Relaxed surfaces of FeGaRh2 (Fm-3m)

Miller indices refer to the conventional cell with roughly a = 6.0 Å. A slab's termination, or an adsorbate's site, needn't be the most stable one. Unless it was free, the lattice is the bulk crystal's, which may come from another functional.

A (110) slab (5 Fe, 5 Ga and 10 Rh atoms, net moment 22 μB), relaxed in r2SCAN:
20
Lattice="4.2337 0 0 0 5.9874 0 0 0 22.8074" pbc="T T F"
Ga 0 2.994 7.042
Fe 0 0 7.169
Rh 2.117 1.508 7.281
Rh 2.117 4.48 7.281
Ga 2.117 0 9.29
Rh 0 1.5 9.301
Fe 2.117 2.994 9.273
Rh 0 4.488 9.301
Fe 0 0 11.404
Rh 2.117 1.492 11.404
Ga 0 2.994 11.404
Rh 2.117 4.496 11.404
Ga 2.117 0 13.518
Rh 0 1.5 13.507
Fe 2.117 2.994 13.535
Rh 0 4.488 13.507
Rh 2.117 1.508 15.526
Rh 2.117 4.48 15.526
Fe 0 0 15.639
Ga 0 2.994 15.765

A (331) slab (16 Fe, 16 Ga and 32 Rh atoms, net moment 70.4 μB), relaxed in r2SCAN:
64
Lattice="8.4674 0 0 2.1169 9.2272 0 0 0 25.3288" pbc="T T F"
Fe 2.118 9.138 7.347
Ga 2.119 6.167 7.74
Rh 4.144 7.665 7.703
Rh 8.562 7.662 7.7
Ga 6.35 6.273 7.813
Rh 4.243 4.837 8.34
Rh 8.453 4.829 8.328
Fe 2.101 3.406 8.529
Fe 6.364 3.397 8.517
Rh 8.466 1.905 8.924
Ga 6.297 0.541 9.049
Rh 4.232 1.994 8.998
Ga 2.167 0.543 9.059
Rh 2.117 8.256 9.639
Rh 6.35 8.266 9.568
Fe 4.244 6.8 9.94
Fe 8.457 6.791 9.933
Rh 2.115 5.342 10.291
Rh 6.351 5.321 10.293
Ga 4.229 3.883 10.638
Ga 8.472 3.869 10.617
Rh 6.365 2.422 10.944
Rh 2.103 2.418 10.959
Fe 4.232 0.952 11.263
Fe 8.47 0.962 11.29
Rh 4.226 8.76 11.634
Rh 8.475 8.756 11.62
Ga 6.35 7.304 11.943
Ga 2.117 7.28 12.005
Rh 4.239 5.835 12.337
Rh 8.462 5.825 12.33
Fe 2.117 4.374 12.662
Fe 6.35 4.367 12.667
Rh 4.228 2.906 12.992
Rh 8.473 2.916 12.999
Ga 6.35 1.462 13.324
Ga 2.117 1.437 13.386
Rh 6.359 9.209 13.695
Rh 10.576 9.212 13.709
Fe 8.465 7.78 14.039
Fe 4.235 7.789 14.066
Rh 2.103 6.319 14.385
Rh 6.365 6.324 14.37
Ga 4.239 4.859 14.691
Ga 8.463 4.873 14.712
Rh 2.117 3.421 15.036
Rh 6.352 3.399 15.038
Fe 4.224 1.941 15.389
Fe 8.478 1.95 15.396
Rh 6.35 0.486 15.689
Rh 2.118 0.476 15.761
Rh 4.236 6.748 16.331
Ga 2.171 8.201 16.279
Ga 6.3 8.199 16.27
Rh 8.469 6.837 16.405
Fe 2.103 5.344 16.812
Fe 6.366 5.336 16.8
Rh 4.224 3.904 16.989
Rh 8.482 3.913 17.001
Ga 2.118 2.469 17.516
Rh 4.324 1.076 17.626
Rh 8.373 1.079 17.629
Ga 6.348 2.575 17.589
Fe 8.467 8.831 17.982

A (111) slab (6 Fe, 6 Ga and 12 Rh atoms, net moment 26.9 μB), relaxed in r2SCAN:
24
Lattice="4.2337 0 0 0 7.333 0 0 0 24.7104" pbc="T T F"
Fe 0 7.307 7.345
Rh 0 2.338 8.187
Rh 2.117 6.161 8.183
Ga 2.117 1.261 8.784
Ga 0 4.824 8.759
Rh 2.117 3.7 9.783
Rh 0 7.307 9.813
Fe 0 2.46 10.623
Fe 2.117 6.096 10.654
Rh 2.117 1.215 11.471
Rh 0 4.892 11.493
Ga 0 0 12.355
Ga 2.117 3.667 12.355
Rh 0 2.441 13.217
Rh 2.117 6.118 13.24
Fe 2.117 1.237 14.057
Fe 0 4.873 14.087
Rh 0 0.026 14.897
Rh 2.117 3.633 14.927
Ga 2.117 6.072 15.927
Ga 0 2.509 15.952
Rh 2.117 1.172 16.527
Rh 0 4.995 16.523
Fe 0 0.026 17.365

A (211) slab (9 Fe, 9 Ga and 18 Rh atoms, net moment 39.3 μB), relaxed in r2SCAN:
36
Lattice="4.2337 0 0 0 10.3704 0 0 0 24.1174" pbc="T T F"
Ga 2.117 8.697 7.233
Fe 2.117 3.538 7.253
Rh 2.117 0.869 7.359
Rh 2.117 6.138 7.36
Ga 0 5.216 8.227
Fe 0 0.004 8.275
Rh 0 2.662 8.362
Rh 0 7.859 8.434
Ga 2.117 1.757 9.627
Rh 2.117 4.339 9.627
Fe 2.117 6.947 9.626
Rh 2.117 9.53 9.677
Rh 0 0.87 10.839
Fe 0 3.464 10.809
Rh 0 6.039 10.837
Ga 0 8.642 10.836
Rh 2.117 2.597 12.043
Fe 2.117 0 12.059
Ga 2.117 5.185 12.059
Rh 2.117 7.774 12.074
Ga 0 1.729 13.281
Rh 0 4.332 13.28
Fe 0 6.907 13.308
Rh 0 9.501 13.278
Rh 2.117 0.84 14.44
Fe 2.117 3.423 14.491
Rh 2.117 6.032 14.491
Ga 2.117 8.614 14.49
Rh 0 2.511 15.683
Rh 0 7.708 15.755
Fe 0 10.367 15.842
Ga 0 5.155 15.891
Rh 2.117 4.232 16.758
Rh 2.117 9.501 16.759
Ga 2.117 1.674 16.885
Fe 2.117 6.832 16.864
